Relaxed structures from a DFT study of a Si dangling bond (backed by three Si, a model of the Pb1 centre) near the interface of SiO2 on Si(001)

They can include metastable forms and reference structures, such as a clean host or a free molecule. Learned potentials proposed many of the starting structures, and made any amorphous part.

A reaction's end (H8O86Si166), relaxed in HSE06:
260
Lattice="12.1738 0 0 0 12.1738 0 -0.3008 0.1299 29.8115" pbc="T T T"
O 0.959 8.324 0.04
Si 9.413 11.284 0.147
O 6.03 5.942 0.18
O 3.834 1.366 0.261
Si 2.452 8.958 0.405
O 10.465 10.122 0.513
Si 2.278 0.922 0.57
Si 5.307 1.911 0.739
Si 4.5 5.515 0.667
Si 7.487 6.591 0.714
Si 11.721 7.677 0.665
Si 7.179 10.605 0.689
Si 11.923 3.91 0.777
Si 9.579 3.297 0.938
O 9.934 0.341 1.036
Si 2.335 10.979 1.706
Si 3.541 7.342 1.812
Si 7.224 8.59 1.946
Si 6.138 0.087 1.977
Si 1.131 2.431 1.982
Si 12.115 5.873 2.016
Si 10.925 9.44 1.952
Si 4.823 3.718 2.111
Si 8.445 4.97 2.091
Si 9.686 1.408 2.253
Si 5.338 8.015 3.245
Si 0.535 10.415 3.192
Si 4.187 11.557 3.171
Si 1.793 6.646 3.266
Si 2.926 3.132 3.353
Si 6.654 4.286 3.435
Si 10.275 5.558 3.43
Si 9.053 9.096 3.351
Si 7.83 0.697 3.47
Si 11.602 1.787 3.483
Si 3.557 1.213 4.587
Si 1.147 8.546 4.559
Si 4.765 9.801 4.646
Si 10.898 3.681 4.725
Si 2.379 4.925 4.739
Si 6.004 6.187 4.652
Si 8.457 10.961 4.692
Si -0.035 12.107 4.747
Si 7.221 2.49 4.815
Si 9.669 7.352 4.785
Si 1.792 0.607 6.039
Si 5.345 1.834 6.036
Si 11.542 7.976 6.036
Si 2.945 9.155 5.989
Si 6.606 10.369 6.026
Si 9.081 3.079 6.101
Si 0.54 4.313 6.068
Si 4.217 5.534 6.051
Si 7.812 6.741 6.071
Si 10.274 11.557 6.066
Si 9.68 1.231 7.411
Si 1.157 2.457 7.38
Si 4.788 3.679 7.39
Si 8.44 4.91 7.425
Si -0.061 6.14 7.406
Si 3.579 7.355 7.391
Si 7.215 8.562 7.421
Si 10.893 9.757 7.433
Si 2.369 10.963 7.395
Si 5.996 12.195 7.39
Si 7.832 0.639 8.741
Si 2.969 3.08 8.747
Si 11.505 1.861 8.75
Si 6.61 4.275 8.763
Si 10.28 5.527 8.757
Si 1.764 6.729 8.757
Si 5.399 7.94 8.776
Si 9.054 9.145 8.78
Si 0.541 10.396 8.769
Si 4.182 11.574 8.756
Si -0.066 0.058 10.121
Si 3.57 1.247 10.096
Si 7.24 2.461 10.116
Si 10.905 3.695 10.109
Si 2.381 4.9 10.115
Si 5.994 6.094 10.136
Si 9.644 7.307 10.141
Si 1.131 8.55 10.098
Si 4.793 9.767 10.121
Si 8.444 10.999 10.104
Si 5.399 1.848 11.446
Si 2.955 9.139 11.443
Si 1.753 0.665 11.482
Si 9.069 3.104 11.465
Si 0.575 4.277 11.471
Si 4.176 5.496 11.52
Si 7.822 6.678 11.508
Si 11.485 7.928 11.459
Si 6.618 10.399 11.461
Si 10.266 11.63 11.456
Si 9.685 1.3 12.819
Si 4.81 3.638 12.846
Si -0.028 6.102 12.805
Si 3.536 7.348 12.849
Si 7.193 8.55 12.781
Si 10.838 9.77 12.763
Si 2.336 10.963 12.763
Si 6.004 12.226 12.824
Si 1.191 2.486 12.891
Si 8.449 4.863 12.916
Si 8.994 9.203 14.108
Si 0.505 10.325 14.083
Si 4.145 11.557 14.119
Si 7.833 0.752 14.157
Si 11.5 1.904 14.208
Si 10.36 5.51 14.177
Si 1.741 6.696 14.242
Si 5.378 7.981 14.154
Si 3.054 3.014 14.284
Si 6.581 4.223 14.273
Si 9.724 7.404 15.416
Si 8.375 11.068 15.427
Si -0.096 12.152 15.41
Si 5.979 6.165 15.475
Si 1.057 8.545 15.548
Si 4.777 9.788 15.53
Si 3.593 1.099 15.616
Si 10.926 3.714 15.631
Si 2.505 4.895 15.597
Si 7.149 2.392 15.743
Si 7.946 6.596 16.63
Si 10.287 11.432 16.712
Si 1.78 0.099 16.796
Si 2.84 9.354 16.803
Si 6.441 10.93 16.759
Si 8.888 3.56 16.877
Si 0.685 4.321 16.924
Si 11.255 8.456 16.87
Si 5.535 1.043 16.988
Si 4.312 5.573 17.001
O 8.295 5.071 17.106
O 10.743 9.951 17.235
O 2.331 10.819 17.305
O 0.406 5.768 17.612
H 4.8 4.348 17.7
H 10.045 0.137 17.886
O 7.849 7.635 17.883
O 3.088 8.421 18.139
O 1.271 0.757 18.194
O 1.049 3.335 18.172
O 6.877 10.158 18.152
O 9.216 3.113 18.418
O 11.342 7.835 18.375
Si 4.155 7.298 18.638
Si 11.704 6.342 18.837
Si 7.034 8.679 18.794
Si 1.584 2.086 19.038
O 10.368 5.463 18.98
O 5.55 8.066 18.951
Si 4.601 1.334 19.197
O 3.195 2.184 19.232
Si 9.663 4.149 19.589
O 4.31 12.017 19.801
O 3.723 6.714 20.113
O 5.626 2.112 20.181
O 0.393 6.336 20.18
O 7.846 8.824 20.178
O 0.777 1.976 20.437
O 8.404 4.644 20.441
O 10.752 3.403 20.479
H 2.116 11.013 20.597
O 6.073 5.724 20.799
O 10.584 0.868 21.14
O 7.993 1.451 21.086
H 2.393 7.952 21.076
O 8.729 11.138 21.129
Si 3.449 11.395 21.053
Si 11.529 2.192 21.174
Si 4.702 6.356 21.375
Si 6.545 2.018 21.506
Si 7.266 4.918 21.526
Si 8.12 9.693 21.513
Si 9.109 0.432 21.657
Si 0.523 6.953 21.662
O 1.704 8.045 21.739
O 4.195 10.106 21.678
O 6.721 3.508 22.101
O 11.313 7.664 22.065
O 3.342 0.361 22.201
O 5.046 7.702 22.185
O 3.996 5.243 22.302
O 6.711 9.817 22.277
O 9.174 9.017 22.508
O 5.849 1.08 22.637
O 0.77 5.69 22.64
Si 5.229 9.259 22.569
O 11.762 2.648 22.707
O 7.763 5.814 22.779
Si 4.324 1.148 23.204
O 3.893 2.697 23.164
O 9.963 4.571 23.208
Si 10.37 8.234 23.227
O 9.024 0.523 23.273
Si 3.868 4.244 23.567
Si 10.991 3.503 23.843
Si 8.944 5.638 23.87
O 9.717 7.032 24.099
Si 1.064 5.304 24.169
O 11.248 9.15 24.236
O 4.995 9.428 24.167
O 2.45 4.513 24.273
O 11.276 0.243 24.494
Si 9.827 0.935 24.603
O 4.223 0.473 24.679
O 10.082 2.521 24.742
O -0.091 4.307 24.72
O 5.032 4.537 24.659
O 1.117 6.651 25.038
O 1.669 12.036 24.954
O 4.802 7.069 25.156
O 8.392 5.102 25.281
Si 5.418 8.532 25.449
O 7.038 8.527 25.644
Si 0.205 12.164 25.628
Si 3.057 0.137 25.751
Si 11.163 9.375 25.845
O 9.039 0.457 25.907
Si 4.94 5.624 25.854
O 9.576 9.429 26.128
O -0.246 10.742 26.301
Si 1.104 7.372 26.478
O 2.229 8.533 26.479
O 0.304 1.305 26.61
O 11.849 8.127 26.637
O 2.896 1.425 26.725
O 6.276 5.733 26.74
Si 8.064 9.274 26.657
O 3.246 11.04 26.72
Si 7.747 5.072 26.755
O 3.677 5.238 26.764
O 4.762 9.038 26.838
O 7.465 10.764 26.871
O 7.458 3.56 27.222
Si 3.265 9.513 27.231
Si 8.289 12.11 27.218
Si 1.552 1.938 27.478
O 1.74 3.56 27.634
O 1.402 6.218 27.595
O 7.29 1.05 27.8
Si 2.486 5.009 27.819
O 8.721 5.883 27.767
O 8.166 8.468 28.05
Si 7.294 2.529 28.445
O 9.346 11.754 28.388
Si 8.734 7.147 28.811
O 2.939 9.429 28.816
O 1.297 1.227 28.911
H 5.277 8.039 29.127
H -0.155 4.274 29.179
H 6.108 10.598 29.238
O 5.904 2.601 29.286
O 3.184 5.156 29.276
H 5.376 8.75 29.307
O 8.563 2.828 29.39
O 10.256 7.419 29.358

A reaction's end (H8O86Si166), relaxed in HSE06:
260
Lattice="12.1738 0 0 0 12.1738 0 -0.3008 0.1299 29.8115" pbc="T T T"
O 0.974 8.335 0.039
O 5.991 6.085 0.139
Si 9.399 11.264 0.139
O 3.819 1.42 0.274
Si 2.467 8.966 0.417
O 10.474 10.136 0.536
Si 2.273 0.936 0.577
Si 5.315 1.926 0.73
Si 4.499 5.561 0.65
Si 7.477 6.628 0.704
Si 11.735 7.69 0.665
Si 7.166 10.555 0.677
Si 11.925 3.923 0.781
Si 9.583 3.316 0.946
O 9.873 0.356 1.005
Si 2.341 10.99 1.71
Si 3.534 7.352 1.834
Si 6.132 0.073 1.943
Si 1.127 2.442 1.984
Si 12.117 5.885 2.018
Si 7.234 8.588 1.981
Si 10.936 9.442 1.966
Si 4.841 3.748 2.089
Si 8.43 4.989 2.078
Si 9.671 1.409 2.241
Si 0.543 10.42 3.2
Si 4.193 11.56 3.167
Si 2.939 3.147 3.335
Si 1.787 6.653 3.279
Si 5.339 8.014 3.261
Si 6.656 4.295 3.436
Si 10.267 5.569 3.421
Si 9.067 9.095 3.369
Si 7.817 0.69 3.454
Si 11.594 1.782 3.471
Si 3.562 1.224 4.576
Si 1.148 8.553 4.569
Si 4.767 9.807 4.65
Si 10.89 3.682 4.71
Si 2.381 4.924 4.738
Si 6.004 6.187 4.663
Si 8.457 10.966 4.692
Si -0.034 12.113 4.747
Si 7.217 2.486 4.804
Si 9.674 7.35 4.797
Si 1.796 0.616 6.032
Si 5.344 1.838 6.034
Si 11.544 7.977 6.044
Si 2.947 9.161 5.994
Si 6.608 10.372 6.028
Si 9.076 3.077 6.091
Si 0.535 4.311 6.058
Si 4.214 5.534 6.056
Si 7.812 6.742 6.078
Si 10.274 11.561 6.066
Si 9.679 1.235 7.409
Si 1.155 2.46 7.377
Si 4.787 3.679 7.392
Si 8.438 4.907 7.424
Si -0.059 6.137 7.405
Si 3.579 7.357 7.394
Si 7.215 8.565 7.424
Si 10.891 9.761 7.434
Si 2.369 10.972 7.393
Si 5.996 12.199 7.39
Si 7.832 0.643 8.741
Si 11.504 1.863 8.749
Si 2.966 3.082 8.747
Si 6.609 4.275 8.765
Si 10.28 5.525 8.755
Si 1.764 6.729 8.758
Si 5.399 7.942 8.779
Si 9.053 9.148 8.782
Si 0.541 10.401 8.768
Si 4.182 11.578 8.756
Si -0.068 0.06 10.121
Si 3.569 1.25 10.096
Si 7.239 2.462 10.118
Si 10.905 3.696 10.11
Si 2.38 4.901 10.117
Si 5.994 6.095 10.137
Si 9.644 7.306 10.139
Si 1.129 8.552 10.096
Si 4.792 9.77 10.121
Si 8.442 11.002 10.104
Si 5.397 1.849 11.447
Si 2.953 9.14 11.442
Si 1.751 0.666 11.483
Si 9.068 3.106 11.466
Si 0.574 4.279 11.472
Si 4.176 5.497 11.521
Si 7.822 6.678 11.509
Si 11.484 7.929 11.457
Si 6.616 10.401 11.462
Si 10.264 11.632 11.456
Si 9.683 1.301 12.82
Si 4.809 3.64 12.848
Si -0.03 6.104 12.806
Si 3.535 7.349 12.849
Si 7.192 8.551 12.781
Si 10.836 9.77 12.762
Si 2.335 10.964 12.763
Si 6.001 12.227 12.825
Si 1.19 2.487 12.892
Si 8.448 4.864 12.917
Si 8.993 9.203 14.108
Si 0.503 10.324 14.081
Si 4.143 11.557 14.12
Si 7.832 0.753 14.158
Si 11.499 1.904 14.207
Si 10.359 5.511 14.179
Si 1.74 6.697 14.243
Si 5.377 7.981 14.154
Si 3.053 3.015 14.284
Si 6.579 4.225 14.276
Si 9.722 7.406 15.418
Si 8.374 11.069 15.427
Si -0.098 12.151 15.408
Si 5.977 6.167 15.478
Si 1.056 8.546 15.548
Si 4.776 9.788 15.532
Si 3.591 1.099 15.617
Si 10.925 3.713 15.63
Si 2.504 4.896 15.597
Si 7.147 2.392 15.744
Si 7.944 6.598 16.633
Si 10.286 11.432 16.712
Si 1.777 0.098 16.794
Si 2.838 9.354 16.804
Si 6.441 10.929 16.759
Si 8.886 3.561 16.876
Si 0.684 4.319 16.922
Si 11.254 8.457 16.871
Si 5.534 1.042 16.99
Si 4.309 5.574 17.005
O 8.294 5.072 17.106
O 10.742 9.952 17.237
O 2.33 10.82 17.305
O 0.401 5.767 17.608
H 4.798 4.348 17.702
H 10.044 0.139 17.885
O 7.849 7.634 17.888
O 3.085 8.421 18.141
O 1.263 0.756 18.191
O 1.051 3.335 18.171
O 6.878 10.158 18.153
O 9.214 3.114 18.418
O 11.344 7.835 18.377
Si 4.153 7.299 18.643
Si 11.703 6.341 18.836
Si 7.031 8.68 18.797
Si 1.581 2.083 19.036
O 10.364 5.466 18.981
O 5.546 8.069 18.951
Si 4.6 1.329 19.199
O 3.191 2.175 19.232
Si 9.659 4.151 19.588
O 4.315 12.01 19.806
O 3.723 6.721 20.122
O 5.62 2.113 20.183
O 0.397 6.329 20.176
O 7.838 8.826 20.184
O 0.773 1.973 20.434
O 8.4 4.646 20.441
O 10.749 3.404 20.477
H 2.127 10.997 20.606
O 6.074 5.734 20.803
O 10.579 0.868 21.136
O 7.991 1.46 21.084
H 2.4 7.941 21.073
O 8.713 11.144 21.127
Si 3.457 11.393 21.062
Si 11.525 2.191 21.171
Si 4.702 6.361 21.385
Si 6.542 2.022 21.506
Si 7.264 4.923 21.527
Si 8.119 9.694 21.518
Si 9.102 0.436 21.654
Si 0.529 6.946 21.657
O 1.709 8.04 21.733
O 4.209 10.115 21.706
O 6.715 3.513 22.1
O 11.319 7.656 22.06
O 3.341 0.37 22.197
O 5.04 7.704 22.203
O 4 5.24 22.307
O 6.721 9.804 22.303
O 9.192 9.026 22.499
O 5.851 1.08 22.637
O 0.779 5.684 22.635
Si 5.235 9.258 22.596
O 11.76 2.649 22.702
O 7.764 5.817 22.78
Si 4.327 1.145 23.207
O 3.899 2.694 23.179
O 9.965 4.576 23.207
Si 10.379 8.235 23.22
O 9.02 0.527 23.269
Si 3.874 4.244 23.574
Si 10.993 3.506 23.839
Si 8.947 5.645 23.868
O 9.719 7.039 24.094
Si 1.069 5.301 24.166
O 11.263 9.144 24.23
O 5.002 9.426 24.196
O 2.455 4.512 24.277
O 11.283 0.245 24.472
Si 9.835 0.936 24.592
O 4.226 0.453 24.674
O 10.084 2.523 24.736
O -0.088 4.305 24.717
O 5.038 4.538 24.665
O 1.667 12.04 24.923
O 1.117 6.65 25.032
O 4.805 7.069 25.171
O 8.397 5.116 25.283
Si 5.433 8.524 25.474
O 7.055 8.52 25.648
Si 0.209 12.162 25.609
Si 3.053 12.275 25.733
Si 11.176 9.371 25.839
O 9.068 0.45 25.903
Si 4.942 5.622 25.864
O 9.589 9.427 26.122
O -0.236 10.742 26.286
Si 1.107 7.347 26.484
O 2.263 8.471 26.521
O 0.307 1.296 26.601
O 11.864 8.129 26.637
O 2.896 1.373 26.731
O 6.279 5.732 26.749
Si 8.077 9.281 26.654
O 3.212 10.971 26.663
Si 7.754 5.083 26.757
O 3.676 5.231 26.768
O 4.801 9.015 26.884
O 7.475 10.773 26.856
O 7.473 3.566 27.215
Si 3.29 9.476 27.25
Si 8.32 12.105 27.213
Si 1.558 1.911 27.476
O 1.763 3.53 27.639
O 1.375 6.174 27.588
O 7.349 1.061 27.807
Si 2.484 4.992 27.82
O 8.725 5.899 27.77
O 8.177 8.487 28.055
H 5.256 12.11 28.155
H 4.581 0.173 28.348
Si 7.32 2.542 28.444
O 9.364 11.712 28.38
Si 8.743 7.163 28.814
O 2.993 9.412 28.842
O 1.297 1.204 28.911
H -0.156 4.282 29.181
O 5.926 2.61 29.281
O 3.178 5.171 29.276
H 6.095 10.408 29.254
O 8.584 2.864 29.385
O 10.266 7.433 29.359

A reaction's end (H8O86Si166), relaxed in r2SCAN:
260
Lattice="12.1738 0 0 0 12.1738 0 -0.3008 0.1299 29.8115" pbc="T T T"
O 0.925 8.303 0.004
O 5.966 6.085 0.113
Si 9.471 11.296 0.126
O 3.822 1.379 0.223
H 4.835 9.792 0.348
Si 2.411 8.936 0.386
Si 2.266 0.926 0.546
O 10.53 10.131 0.484
Si 4.478 5.558 0.642
Si 7.247 10.611 0.649
Si 5.299 1.926 0.7
Si 11.92 3.915 0.74
Si 7.459 6.623 0.676
Si 11.701 7.661 0.658
Si 9.57 3.304 0.904
O 10.008 0.361 1.005
H 4.78 9.762 1.089
Si 2.311 10.979 1.682
Si 3.506 7.345 1.822
Si 6.147 0.09 1.921
Si 7.239 8.605 1.931
Si 10.935 9.44 1.941
Si 1.129 2.442 1.957
Si 8.419 4.98 2.045
Si 12.103 5.862 2.006
Si 4.828 3.742 2.072
Si 9.704 1.418 2.225
Si 4.183 11.57 3.14
Si 5.337 8.016 3.231
Si 0.529 10.422 3.187
Si 2.931 3.148 3.322
Si 1.768 6.645 3.27
Si 9.06 9.105 3.337
Si 7.836 0.699 3.427
Si 6.65 4.29 3.414
Si 10.251 5.558 3.406
Si 11.604 1.805 3.475
Si 3.559 1.226 4.565
Si 6.004 6.19 4.642
Si 1.139 8.554 4.559
Si 4.763 9.811 4.624
Si 10.888 3.692 4.717
Si 2.375 4.924 4.731
Si 8.455 10.972 4.673
Si -0.038 12.12 4.736
Si 7.224 2.488 4.787
Si 9.668 7.356 4.77
Si 1.794 0.616 6.025
Si 5.348 1.84 6.02
Si 4.214 5.539 6.043
Si 11.535 7.979 6.033
Si 2.946 9.163 5.98
Si 6.604 10.378 6.011
Si 9.073 3.08 6.092
Si 0.534 4.318 6.063
Si 7.811 6.747 6.062
Si 10.27 11.566 6.057
Si 9.676 1.236 7.409
Si 1.154 2.461 7.377
Si 4.789 3.683 7.383
Si 8.436 4.914 7.42
Si -0.062 6.146 7.406
Si 3.579 7.362 7.387
Si 7.212 8.57 7.413
Si 10.887 9.765 7.428
Si 2.369 10.972 7.388
Si 5.994 12.201 7.383
Si 7.828 0.644 8.742
Si 2.968 3.086 8.745
Si 11.503 1.864 8.752
Si 6.607 4.28 8.764
Si 10.277 5.53 8.758
Si 1.764 6.736 8.758
Si 5.398 7.947 8.775
Si 9.049 9.152 8.779
Si 0.54 10.401 8.765
Si 4.181 11.58 8.755
Si -0.068 0.06 10.125
Si 3.569 1.253 10.099
Si 7.238 2.466 10.12
Si 10.903 3.699 10.114
Si 2.381 4.906 10.119
Si 5.993 6.101 10.14
Si 9.642 7.312 10.143
Si 1.13 8.557 10.103
Si 4.792 9.772 10.125
Si 8.44 11.003 10.109
Si 1.753 0.667 11.49
Si 5.397 1.852 11.455
Si 9.067 3.109 11.474
Si 0.574 4.284 11.479
Si 4.176 5.502 11.529
Si 7.82 6.685 11.517
Si 11.484 7.932 11.466
Si 2.955 9.144 11.453
Si 6.615 10.401 11.472
Si 10.264 11.632 11.463
Si 5.999 0.055 12.838
Si 9.683 1.302 12.829
Si -0.03 6.107 12.819
Si 7.191 8.554 12.799
Si 10.835 9.772 12.777
Si 2.337 10.967 12.779
Si 1.19 2.49 12.899
Si 4.811 3.644 12.858
Si 8.45 4.87 12.927
Si 3.535 7.353 12.865
Si 8.993 9.202 14.131
Si 0.503 10.329 14.098
Si 4.145 11.557 14.143
Si 7.833 0.752 14.171
Si 11.499 1.907 14.219
Si 10.36 5.516 14.197
Si 5.377 7.983 14.179
Si 3.054 3.016 14.295
Si 6.582 4.23 14.29
Si 1.739 6.701 14.262
Si 9.723 7.406 15.448
Si 8.371 11.07 15.449
Si -0.098 12.157 15.426
Si 5.979 6.168 15.504
Si 3.593 1.106 15.639
Si 10.926 3.715 15.647
Si 2.507 4.893 15.613
Si 1.052 8.551 15.571
Si 4.777 9.787 15.565
Si 7.154 2.397 15.759
Si 7.946 6.595 16.665
Si 10.283 11.445 16.733
Si 1.776 0.109 16.816
Si 2.83 9.359 16.833
Si 6.444 10.931 16.793
Si 8.893 3.558 16.899
Si 0.684 4.326 16.939
Si 11.252 8.468 16.901
Si 5.542 1.054 17.01
Si 4.306 5.575 17.029
O 8.297 5.069 17.147
O 10.736 9.965 17.271
O 2.324 10.829 17.337
O 0.399 5.788 17.601
H 4.797 4.352 17.735
H 10.039 0.161 17.9
O 7.848 7.628 17.925
O 1.257 0.773 18.209
O 1.039 3.362 18.212
O 3.062 8.427 18.177
O 6.891 10.164 18.191
O 9.236 3.105 18.438
O 11.347 7.849 18.411
Si 4.139 7.303 18.665
Si 11.716 6.348 18.849
Si 7.026 8.678 18.828
O 10.377 5.47 19.001
O 5.532 8.081 18.97
Si 1.581 2.098 19.058
Si 4.608 1.354 19.209
O 3.193 2.192 19.248
Si 9.672 4.152 19.607
O 4.337 12.025 19.805
O 3.712 6.719 20.143
O 5.617 2.149 20.199
O 0.436 6.328 20.175
O 7.821 8.808 20.225
O 8.4 4.643 20.445
O 0.785 1.976 20.463
O 10.762 3.416 20.51
H 2.147 10.995 20.579
O 6.066 5.724 20.804
Si 3.471 11.39 21.049
O 10.582 0.865 21.133
O 7.998 1.477 21.074
H 2.413 7.945 21.121
O 8.701 11.146 21.122
Si 11.53 2.189 21.191
Si 4.7 6.359 21.4
Si 6.55 2.036 21.516
Si 7.267 4.929 21.535
Si 8.123 9.695 21.544
Si 9.1 0.439 21.645
Si 0.549 6.908 21.675
O 4.227 10.107 21.683
O 1.738 7.993 21.805
O 6.727 3.522 22.133
O 11.333 7.62 22.071
O 3.343 0.355 22.197
O 5.061 7.702 22.21
O 3.995 5.244 22.33
O 6.735 9.81 22.353
O 9.219 9.034 22.507
O 5.86 1.075 22.634
O 0.775 5.618 22.627
Si 5.239 9.26 22.603
O 11.762 2.628 22.729
O 7.775 5.845 22.773
Si 4.332 1.137 23.202
O 3.894 2.687 23.165
O 9.974 4.579 23.199
Si 10.402 8.229 23.227
O 9.011 0.524 23.262
Si 3.875 4.231 23.587
Si 10.986 3.498 23.852
Si 8.957 5.651 23.863
O 9.734 7.042 24.114
Si 1.064 5.274 24.172
O 11.294 9.148 24.225
O 4.966 9.429 24.2
O 2.459 4.498 24.308
O 11.276 0.239 24.467
Si 9.823 0.931 24.59
O 4.237 0.453 24.674
O 10.063 2.521 24.744
O -0.094 4.287 24.742
O 5.05 4.507 24.675
O 1.679 12.014 24.945
O 1.089 6.649 25.001
O 4.808 7.046 25.136
O 8.395 5.101 25.266
Si 5.42 8.507 25.459
O 7.046 8.507 25.613
Si 0.208 12.165 25.605
Si 3.07 12.283 25.745
Si 11.177 9.38 25.834
O 9.038 0.446 25.892
Si 4.953 5.611 25.858
O 9.583 9.429 26.089
O -0.244 10.753 26.299
Si 1.104 7.369 26.443
O 2.248 8.515 26.401
O 0.304 1.32 26.57
O 11.856 8.134 26.637
Si 8.072 9.263 26.623
O 2.902 1.396 26.724
Si 7.755 5.057 26.741
O 6.288 5.733 26.748
O 3.283 11.002 26.703
O 3.688 5.238 26.77
O 7.468 10.75 26.847
O 4.785 8.971 26.882
O 7.465 3.534 27.18
Si 3.273 9.469 27.206
Si 8.294 12.094 27.203
Si 1.552 1.932 27.456
O 1.746 3.554 27.611
O 1.396 6.217 27.564
O 7.284 1.023 27.795
Si 2.478 5.009 27.805
O 8.735 5.855 27.762
O 8.173 8.454 28.016
Si 7.287 2.514 28.414
O 9.376 11.748 28.357
Si 8.724 7.134 28.791
O 2.892 9.351 28.774
O 1.276 1.221 28.887
H -0.148 4.297 29.146
O 5.887 2.62 29.238
H 6.256 10.55 29.159
O 3.151 5.163 29.274
O 10.243 7.408 29.346
O 8.556 2.808 29.364
